Relaxed structures: P4/mmm TiAlN2(001) [rock salt (100)] on Fm-3m Co2MnSi(111)

5 cells of TiAlN2(001) on 3 of Co2MnSi(111), with [110] along [10-1]; the film is strained by −0.9% and −4.7% in the plane and +2.7% along its normal. The learned potential PET-MAD placed the film on the substrate, for up to three pairs of terminations. DFT then relaxed up to 6 Å on each side of the interface, with the rest of the substrate held and the rest of the film rigid, and the same atoms of each slab alone.

The interface (15 Al, 24 Co, 12 Mn, 30 N, 12 Si and 15 Ti atoms), relaxed in r2SCAN+rVV10:
108
Lattice="3.9407 0 0 -1.9704 10.2383 0 0 0 38.4" pbc="T T F"
Co 0 0 6.734
Co 1.97 3.413 6.734
Co 0 6.825 6.734
Si 1.97 1.138 7.539
Si 0 4.55 7.539
Si 1.97 7.963 7.539
Co 0 2.275 8.343
Co 1.97 5.688 8.343
Co 0 9.101 8.343
Mn 0 0 9.147
Mn 1.97 3.413 9.147
Mn 0 6.825 9.147
Co 1.97 1.138 9.952
Co 0 4.55 9.952
Co 1.97 7.963 9.952
Si 0 2.275 10.756
Si 1.97 5.688 10.756
Si 0 9.101 10.756
Co 0 0 11.561
Co 1.97 3.413 11.561
Co 0 6.825 11.561
Mn 1.97 1.138 12.365
Mn 0 4.55 12.365
Mn 1.97 7.963 12.365
Co 0 2.275 13.169
Co 1.97 5.688 13.169
Co 0 9.101 13.169
Si 1.97 3.418 13.974
Si 0 6.83 13.964
Si 1.971 10.227 13.974
Co 1.971 1.127 14.768
Co 0 4.561 14.78
Co 1.971 7.958 14.801
Mn 0.001 2.275 15.534
Mn 1.971 5.695 15.602
Mn 0.001 9.095 15.594
Co 1.971 3.414 16.381
Co 0.002 6.836 16.38
Co -1.969 10.235 16.398
Si 1.972 1.112 17.16
Si 0 4.543 17.205
Si 1.972 7.996 17.299
Co 0 2.319 17.896
Co 1.97 5.58 18.093
Co 0.001 9.157 18.067
Mn 0.001 6.811 18.68
Mn 0.002 0.21 18.773
Mn 1.971 3.102 18.768
Ti 1.972 8.361 20.306
Ti 1.972 0.282 20.551
Ti 0.002 2.573 20.57
Ti 1.972 4.79 20.562
N 0.002 0.393 20.842
N 1.972 2.538 20.863
N 0.002 4.57 21.101
N 0.002 8.605 21.096
Ti 0.002 6.594 21.23
N 1.972 6.62 21.341
Al 0.001 0.439 22.846
Al 1.974 2.49 22.861
Al 0.001 8.729 23.035
N 1.97 0.484 23.119
N 0.005 2.456 23.116
Al 0.001 4.456 23.051
Al 1.972 6.621 23.246
N 1.97 4.498 23.259
N 0.002 6.603 23.295
N 1.97 8.7 23.288
Ti 1.971 0.469 25.292
Ti 0.002 2.483 25.298
Ti 1.972 4.516 25.304
Ti 0.001 6.596 25.346
Ti 1.971 8.682 25.312
N 0.001 0.464 25.446
N 1.972 2.491 25.432
N 0.002 4.532 25.401
N 1.972 6.598 25.376
N 0.001 8.662 25.421
Al 0.001 0.455 27.51
N 1.972 0.455 27.51
N 0.001 2.502 27.51
Al 1.972 2.502 27.51
Al 0.001 4.55 27.51
N 1.972 4.55 27.51
N 0.001 6.598 27.51
Al 1.972 6.598 27.51
Al 0.001 8.645 27.51
N 1.972 8.645 27.51
N 0.002 0.454 29.642
Ti 1.973 0.453 29.642
Ti 0.002 2.5 29.642
N 1.973 2.501 29.642
N 0.002 4.549 29.642
Ti 1.973 4.548 29.642
Ti 0.002 6.596 29.642
N 1.973 6.596 29.642
N 0.002 8.644 29.642
Ti 1.973 8.643 29.642
Al 0.001 0.457 31.768
Al 1.972 2.504 31.768
Al 0.001 4.552 31.768
Al 1.972 6.599 31.768
Al 0.001 8.647 31.768
N 1.969 0.454 31.852
N -0.001 2.502 31.852
N 1.969 4.549 31.852
N -0.001 6.597 31.852
N 1.969 8.645 31.852

The strained slab of P4/mmm TiAlN2(001) [rock salt (100)] alone (15 Al, 30 N and 15 Ti atoms), relaxed in r2SCAN+rVV10:
60
Lattice="3.9407 0 0 -1.9704 10.2383 0 0 0 24" pbc="T T F"
N -0.002 0.774 6.614
N 1.968 2.822 6.618
N -0.002 4.87 6.614
N 1.968 6.917 6.616
N -0.002 8.965 6.616
Ti 1.968 0.774 6.691
Ti -0.002 2.822 6.692
Ti 1.968 4.87 6.691
Ti -0.002 6.917 6.692
Ti 1.968 8.965 6.692
N -0.002 2.821 8.75
N 1.968 8.964 8.75
Al -0.002 0.774 8.769
N 1.968 0.773 8.75
Al 1.968 2.821 8.767
Al -0.002 4.869 8.769
N 1.968 4.869 8.75
N -0.003 6.917 8.75
Al 1.968 6.916 8.768
Al -0.002 8.964 8.768
N -0.003 0.774 10.885
Ti 1.968 0.774 10.894
Ti -0.003 2.821 10.894
N 1.968 2.821 10.885
N -0.003 4.869 10.885
Ti 1.968 4.869 10.894
Ti -0.003 6.917 10.894
N 1.968 6.917 10.885
N -0.003 8.964 10.885
Ti 1.968 8.964 10.894
Al -0.003 0.774 13.026
N 1.968 0.774 13.026
N -0.003 2.821 13.026
Al 1.968 2.821 13.026
Al -0.003 4.869 13.026
N 1.968 4.869 13.026
N -0.003 6.917 13.026
Al 1.968 6.917 13.026
Al -0.003 8.964 13.026
N 1.968 8.964 13.026
N -0.002 0.772 15.158
Ti 1.969 0.771 15.159
Ti -0.002 2.819 15.159
N 1.969 2.82 15.158
N -0.002 4.868 15.158
Ti 1.969 4.867 15.159
Ti -0.002 6.915 15.159
N 1.969 6.915 15.158
N -0.002 8.963 15.158
Ti 1.969 8.962 15.159
Al -0.003 0.775 17.284
Al 1.968 2.823 17.284
Al -0.003 4.871 17.284
Al 1.968 6.918 17.284
Al -0.003 8.966 17.284
N 1.965 0.773 17.369
N -0.005 2.821 17.369
N 1.965 4.868 17.369
N -0.005 6.916 17.369
N 1.965 8.963 17.369

The interface (15 Al, 24 Co, 12 Mn, 30 N, 12 Si and 15 Ti atoms), relaxed in r2SCAN+rVV10:
108
Lattice="3.9407 0 0 -1.9704 10.2383 0 0 0 38.4" pbc="T T F"
Si 1.97 1.138 6.695
Si 0 4.55 6.695
Si 1.97 7.963 6.695
Co 0 2.275 7.5
Co 1.97 5.688 7.5
Co 0 9.101 7.5
Mn 0 0 8.304
Mn 1.97 3.413 8.304
Mn 0 6.825 8.304
Co 1.97 1.138 9.108
Co 0 4.55 9.108
Co 1.97 7.963 9.108
Si 0 2.275 9.913
Si 1.97 5.688 9.913
Si 0 9.101 9.913
Co 0 0 10.717
Co 1.97 3.413 10.717
Co 0 6.825 10.717
Mn 1.97 1.138 11.522
Mn 0 4.55 11.522
Mn 1.97 7.963 11.522
Co 0 2.275 12.326
Co 1.97 5.688 12.326
Co 0 9.101 12.326
Si 0 0 13.13
Si 1.97 3.413 13.13
Si 0 6.825 13.13
Co 1.97 1.135 13.938
Co 0 4.541 13.934
Co 1.97 7.975 13.942
Mn 1.969 5.694 14.71
Mn -0.002 2.262 14.765
Mn -0.002 9.11 14.77
Co 1.968 3.412 15.506
Co -0.002 6.827 15.488
Co 3.938 0 15.597
Si 1.967 1.127 16.32
Si -0.003 4.548 16.332
Si 1.967 7.995 16.376
Co 1.968 5.701 17.076
Co -0.004 2.284 17.23
Co -0.003 9.117 17.201
Mn -0.002 6.812 17.834
Mn 1.967 3.525 17.877
Mn 1.968 10.172 18.2
Co 1.966 1.345 18.584
Co -0.003 4.606 18.713
Co 1.967 7.705 18.716
Ti -0.004 2.407 20.058
Ti 1.967 4.587 20.307
Ti -0.003 6.696 20.406
Ti 1.967 0.37 20.559
N 1.967 2.485 20.673
N -0.004 4.526 20.693
Ti 1.967 8.675 20.724
N 1.967 6.6 20.777
N -0.004 0.467 20.916
N -0.003 8.654 21.024
Al 1.967 2.522 22.64
Al -0.003 4.516 22.651
Al -0.003 0.518 22.84
Al 1.966 6.548 22.761
N 1.968 4.531 22.898
Al -0.004 8.628 22.916
N 1.967 0.501 22.998
N -0.003 2.53 22.976
N -0.006 6.543 22.965
N 1.967 8.617 23.023
Ti -0.004 2.517 25.037
Ti 1.967 4.537 25.046
N -0.004 0.46 25.134
Ti 1.967 0.472 25.061
Ti -0.003 6.566 25.05
N -0.003 8.637 25.121
Ti 1.967 8.631 25.067
N 1.966 2.507 25.204
N -0.004 4.54 25.176
N 1.967 6.579 25.154
Al -0.004 0.45 27.252
N 1.967 0.45 27.252
N -0.004 2.497 27.252
Al 1.967 2.497 27.252
Al -0.004 4.545 27.252
N 1.967 4.545 27.252
N -0.004 6.593 27.252
Al 1.967 6.593 27.252
Al -0.004 8.64 27.252
N 1.967 8.64 27.252
N -0.003 0.448 29.383
Ti 1.968 0.448 29.384
Ti -0.003 2.495 29.384
N 1.968 2.496 29.383
N -0.003 4.544 29.383
Ti 1.968 4.543 29.384
Ti -0.003 6.59 29.384
N 1.968 6.591 29.383
N -0.003 8.639 29.383
Ti 1.968 8.638 29.384
Al -0.004 0.451 31.509
Al 1.967 2.499 31.509
Al -0.004 4.547 31.509
Al 1.966 6.594 31.509
Al -0.004 8.642 31.509
N 1.964 0.449 31.594
N -0.006 2.497 31.594
N 1.964 4.544 31.594
N -0.006 6.592 31.594
N 1.964 8.639 31.594

The strained slab of P4/mmm TiAlN2(001) [rock salt (100)] alone (15 Al, 30 N and 15 Ti atoms), relaxed in r2SCAN+rVV10:
60
Lattice="3.9407 0 0 -1.9704 10.2383 0 0 0 24" pbc="T T F"
N 0.836 1.368 6.617
N 2.806 3.416 6.617
N 0.836 5.463 6.617
N -1.134 7.511 6.617
N 0.836 9.558 6.617
Al 2.806 1.368 6.716
Al 0.836 3.416 6.716
Al 2.806 5.463 6.716
Al 0.836 7.511 6.716
Al -1.134 9.558 6.716
Ti 0.836 1.368 8.824
N 2.806 1.368 8.816
N 0.836 3.416 8.816
Ti 2.806 3.415 8.824
Ti 0.836 5.463 8.824
N 2.806 5.463 8.816
Ti -1.134 7.511 8.824
N 0.836 7.511 8.816
N -1.134 9.558 8.816
Ti 0.836 9.558 8.824
N 0.836 1.368 10.972
Al 2.807 1.368 10.962
Al 0.836 3.415 10.962
N 2.807 3.415 10.972
N 0.836 5.463 10.972
Al 2.807 5.463 10.962
N -1.134 7.511 10.972
Al 0.836 7.511 10.962
Al -1.134 9.558 10.962
N 0.836 9.558 10.972
Ti 0.836 1.368 13.107
N 2.807 1.368 13.107
N 0.836 3.415 13.107
Ti 2.807 3.415 13.107
Ti 0.836 5.463 13.107
N 2.807 5.463 13.107
Ti -1.134 7.511 13.107
N 0.836 7.511 13.107
N -1.134 9.558 13.107
Ti 0.836 9.558 13.107
N 0.835 1.368 15.228
Al 2.806 1.369 15.226
Al 0.836 3.416 15.226
N 2.806 3.416 15.228
N 0.835 5.464 15.228
Al 2.806 5.464 15.226
N -1.135 7.511 15.228
Al 0.836 7.512 15.226
Al -1.135 9.559 15.226
N 0.835 9.559 15.228
Ti 0.835 1.367 17.272
Ti 2.805 3.415 17.272
Ti 0.835 5.463 17.272
Ti -1.136 7.51 17.272
Ti 0.835 9.558 17.272
N 2.806 1.368 17.359
N 0.835 3.416 17.359
N 2.806 5.463 17.359
N 0.835 7.511 17.359
N -1.135 9.559 17.359
